Relaxed structures from a DFT study of the gas-phase ligand exchange MoF6 + Al(CH3)3 → Mo(CH3)F5 + Al(CH3)2F

They can include metastable forms and fragments. Learned potentials proposed many of the starting structures.

A free molecule (1 C, 5 F, 3 H and 1 Mo atoms, singlet), relaxed in ωB97X-D3(BJ):
10
pbc="F F F"
Mo -0.108 0.585 0.546
C 0.169 -0.966 -0.86
H 1.195 -0.858 -1.239
H 0.005 -1.926 -0.36
H -0.561 -0.779 -1.661
F -1.512 -0.489 1.057
F 1.116 1.732 1.283
F 0.32 1.455 -1.017
F 0.827 -0.584 1.617
F -1.451 1.829 0.635

The products' complex (1 Al, 3 C, 6 F, 9 H and 1 Mo atoms, singlet), relaxed in ωB97X-D3(BJ):
20
pbc="F F F"
Mo 1.322 0.12 -1.245
F -0.776 -0.003 -1.359
F 1.178 -0.441 -2.968
F 2.869 0.84 -1.939
F 1.029 -1.668 -0.902
F 0.831 1.865 -1.085
F 0.449 0.217 0.673
Al -1.358 0.074 0.363
C -2.209 1.781 0.714
H -1.644 2.62 0.276
H -3.23 1.817 0.298
H -2.301 1.971 1.797
C 2.85 -0.317 0.163
H 3.637 -0.828 -0.406
H 3.191 0.667 0.516
H 2.432 -0.935 0.961
C -1.968 -1.673 0.944
H -2.035 -1.735 2.043
H -2.975 -1.899 0.551
H -1.293 -2.475 0.604

The reactants' complex (1 Al, 3 C, 6 F, 9 H and 1 Mo atoms, singlet), relaxed in ωB97X-D3(BJ):
20
pbc="F F F"
Mo -0.444 1.93 1.683
F -1.852 2.473 0.683
F -1.304 0.386 2.06
F 0.276 1.142 0.159
F 0.441 3.454 1.259
F -1.134 2.709 3.158
F 1 1.353 2.611
Al 0.234 -0.884 -0.82
C 1.418 -0.45 -2.318
H 2.423 -0.139 -1.985
H 1.56 -1.331 -2.97
H 1.012 0.352 -2.958
C 0.982 -1.773 0.764
H 0.287 -1.809 1.619
H 1.916 -1.294 1.106
H 1.244 -2.82 0.525
C -1.71 -0.826 -1.088
H -2.03 0.103 -1.592
H -2.03 -1.657 -1.742
H -2.287 -0.919 -0.153
